Relaxed surfaces of Sc2Te3 (P-31c)

Miller indices refer to the conventional cell with roughly a = 7.2 Å, c = 13.7 Å. A slab's termination, or an adsorbate's site, needn't be the most stable one. Unless it was free, the lattice is the bulk crystal's, which may come from another functional.

A (11-22) slab (24 Sc and 36 Te atoms), relaxed in r2SCAN:
60
Lattice="12.4507 0 0 0 15.4383 0 0 0 24.4424" pbc="T T F"
Te 2.106 13.707 8.023
Te 4.16 5.914 8.353
Te 8.397 5.775 8.644
Te 10.277 13.575 8.625
Te 12.353 5.824 8.658
Te 6.266 13.475 8.689
Sc 8.179 0.136 9.228
Sc 10.333 7.741 9.151
Te 2.063 1.929 9.275
Te 6.105 2.04 9.324
Te 10.45 1.954 9.275
Sc 2.155 7.526 9.295
Sc 6.19 7.507 9.279
Te 0.039 9.725 9.264
Te 4.199 9.725 9.261
Te 8.228 9.709 9.287
Sc 0.05 15.323 9.308
Sc 4.175 15.387 9.325
Sc 2.14 11.484 9.614
Sc 10.394 4.563 10.36
Sc 8.331 12.492 10.362
Te 10.378 7.277 12
Te 8.281 14.991 12.015
Sc 2.08 1.781 12.094
Te 6.188 7.284 12.09
Te 2.101 7.363 12.124
Te 0.045 15.002 12.103
Te 4.107 15.049 12.134
Sc 6.225 1.674 12.221
Sc 0 9.393 12.221
Sc 4.227 9.415 12.219
Sc 8.224 9.371 12.224
Sc 10.371 1.567 12.349
Te 8.344 3.737 12.309
Te 12.406 3.783 12.339
Te 10.35 11.422 12.318
Te 4.169 3.794 12.428
Te 2.073 11.508 12.442
Te 6.262 11.501 12.353
Sc 4.12 6.293 14.08
Sc 2.057 14.222 14.082
Sc 10.31 7.302 14.829
Te 6.346 1.307 15.119
Sc 8.276 3.398 15.118
Sc 12.4 3.463 15.134
Sc 10.296 11.259 15.147
Te 2.001 1.393 15.167
Te 10.387 1.418 15.167
Sc 4.272 3.211 15.214
Te 4.223 9.077 15.156
Te 8.252 9.061 15.182
Te 12.412 9.06 15.178
Sc 6.26 11.279 15.164
Sc 2.118 11.044 15.291
Te 2.173 5.21 15.817
Te 6.185 5.31 15.754
Te 0.097 12.961 15.784
Te 4.054 13.011 15.799
Te 8.291 12.871 16.09
Te 10.344 5.078 16.42

A (11-22) slab with CO added as an adsorbate (1 C, 1 O, 24 Sc and 36 Te atoms), relaxed in r2SCAN with the first 39 atoms held:
62
Lattice="12.4507 0 0 0 15.4383 0 0 0 24.4424" pbc="T T F"
Te 2.106 13.707 6.773
Te 4.16 5.914 7.103
Te 8.397 5.775 7.394
Te 12.353 5.824 7.408
Te 6.266 13.475 7.439
Te 10.277 13.575 7.375
Sc 10.333 7.741 7.901
Sc 8.179 0.136 7.978
Te 2.063 1.929 8.025
Te 10.45 1.954 8.025
Sc 2.155 7.526 8.045
Sc 6.19 7.507 8.029
Te 0.039 9.725 8.014
Te 4.199 9.725 8.011
Te 8.228 9.709 8.037
Te 6.105 2.04 8.074
Sc 0.05 15.323 8.058
Sc 4.175 15.387 8.075
Sc 2.14 11.484 8.364
Sc 10.394 4.563 9.11
Sc 8.331 12.492 9.112
Sc 2.08 1.781 10.844
Te 6.188 7.284 10.84
Te 10.378 7.277 10.75
Te 8.281 14.991 10.765
Te 2.101 7.363 10.874
Te 0.045 15.002 10.853
Te 4.107 15.049 10.884
Sc 6.225 1.674 10.971
Sc 0 9.393 10.971
Sc 4.227 9.415 10.969
Sc 8.224 9.371 10.974
Sc 10.371 1.567 11.099
Te 8.344 3.737 11.059
Te 12.406 3.783 11.089
Te 10.35 11.422 11.068
Te 6.262 11.501 11.103
Te 4.169 3.794 11.178
Te 2.073 11.508 11.192
Sc 4.124 6.263 12.828
Sc 2.056 14.215 12.827
Sc 10.316 7.304 13.577
Te 6.371 1.292 13.875
Te 1.99 1.383 13.921
Te 10.392 1.409 13.917
Sc 8.288 3.392 13.866
Sc 12.398 3.457 13.883
Te 4.222 9.069 13.904
Te 8.251 9.054 13.93
Te 12.415 9.059 13.93
Sc 6.256 11.271 13.914
Sc 10.298 11.254 13.898
Sc 4.277 3.179 14.002
Sc 2.124 11.042 14.042
Te 6.194 5.314 14.52
Te 0.098 12.956 14.533
Te 4.057 13.011 14.546
Te 2.164 5.22 14.575
Te 8.29 12.853 14.857
Te 10.348 5.078 15.169
C 4.285 3.23 16.354
O 4.305 3.283 17.482

A (11-22) slab (24 Sc and 36 Te atoms), relaxed in HSE06+D4 with the first 39 atoms held:
60
Lattice="12.4507 0 0 0 15.4383 0 0 0 24.4424" pbc="T T F"
Te 2.106 13.707 6.773
Te 4.16 5.914 7.103
Te 8.397 5.775 7.394
Te 12.353 5.824 7.408
Te 6.266 13.475 7.439
Te 10.277 13.575 7.375
Sc 10.333 7.741 7.901
Sc 8.179 0.136 7.978
Te 2.063 1.929 8.025
Te 10.45 1.954 8.025
Sc 2.155 7.526 8.045
Sc 6.19 7.507 8.029
Te 0.039 9.725 8.014
Te 4.199 9.725 8.011
Te 8.228 9.709 8.037
Te 6.105 2.04 8.074
Sc 0.05 15.323 8.058
Sc 4.175 15.387 8.075
Sc 2.14 11.484 8.364
Sc 10.394 4.563 9.11
Sc 8.331 12.492 9.112
Sc 2.08 1.781 10.844
Te 6.188 7.284 10.84
Te 10.378 7.277 10.75
Te 8.281 14.991 10.765
Te 2.101 7.363 10.874
Te 0.045 15.002 10.853
Te 4.107 15.049 10.884
Sc 6.225 1.674 10.971
Sc 0 9.393 10.971
Sc 4.227 9.415 10.969
Sc 8.224 9.371 10.974
Sc 10.371 1.567 11.099
Te 8.344 3.737 11.059
Te 12.406 3.783 11.089
Te 10.35 11.422 11.068
Te 6.262 11.501 11.103
Te 4.169 3.794 11.178
Te 2.073 11.508 11.192
Sc 4.122 6.275 12.775
Sc 2.06 14.207 12.776
Sc 10.315 7.305 13.548
Te 6.341 1.298 13.83
Sc 8.276 3.379 13.837
Te 2.004 1.388 13.852
Te 10.389 1.404 13.893
Sc 4.27 3.206 13.94
Sc 12.401 3.44 13.852
Te 4.224 9.07 13.861
Te 8.253 9.052 13.897
Te 12.416 9.052 13.884
Sc 10.294 11.245 13.861
Sc 6.262 11.266 13.878
Sc 2.124 11.034 14.016
Te 6.192 5.301 14.423
Te 2.172 5.194 14.496
Te 0.101 12.942 14.451
Te 4.054 12.996 14.472
Te 8.292 12.914 14.648
Te 10.342 5.065 15.089

A (11-22) slab with CO added as an adsorbate (1 C, 1 O, 24 Sc and 36 Te atoms), relaxed in HSE06+D4 with the first 39 atoms held:
62
Lattice="12.4507 0 0 0 15.4383 0 0 0 24.4424" pbc="T T F"
Te 2.106 13.707 6.773
Te 4.16 5.914 7.103
Te 8.397 5.775 7.394
Te 12.353 5.824 7.408
Te 6.266 13.475 7.439
Te 10.277 13.575 7.375
Sc 10.333 7.741 7.901
Sc 8.179 0.136 7.978
Te 2.063 1.929 8.025
Te 10.45 1.954 8.025
Sc 2.155 7.526 8.045
Sc 6.19 7.507 8.029
Te 0.039 9.725 8.014
Te 4.199 9.725 8.011
Te 8.228 9.709 8.037
Te 6.105 2.04 8.074
Sc 0.05 15.323 8.058
Sc 4.175 15.387 8.075
Sc 2.14 11.484 8.364
Sc 10.394 4.563 9.11
Sc 8.331 12.492 9.112
Sc 2.08 1.781 10.844
Te 6.188 7.284 10.84
Te 10.378 7.277 10.75
Te 8.281 14.991 10.765
Te 2.101 7.363 10.874
Te 0.045 15.002 10.853
Te 4.107 15.049 10.884
Sc 6.225 1.674 10.971
Sc 0 9.393 10.971
Sc 4.227 9.415 10.969
Sc 8.224 9.371 10.974
Sc 10.371 1.567 11.099
Te 8.344 3.737 11.059
Te 12.406 3.783 11.089
Te 10.35 11.422 11.068
Te 6.262 11.501 11.103
Te 4.169 3.794 11.178
Te 2.073 11.508 11.192
Sc 4.124 6.251 12.781
Sc 2.059 14.206 12.775
Sc 10.315 7.304 13.544
Te 6.364 1.279 13.833
Sc 8.283 3.372 13.835
Te 1.995 1.381 13.858
Te 10.393 1.4 13.892
Sc 12.399 3.438 13.85
Te 8.249 9.042 13.892
Te 4.226 9.063 13.86
Te 12.415 9.053 13.884
Sc 10.293 11.239 13.862
Sc 6.257 11.259 13.878
Sc 4.279 3.172 13.957
Sc 2.129 11.031 14.014
Te 6.2 5.303 14.439
Te 0.101 12.935 14.447
Te 2.162 5.204 14.5
Te 4.055 12.996 14.471
Te 8.29 12.886 14.692
Te 10.343 5.063 15.087
C 4.272 3.241 16.313
O 4.284 3.306 17.434
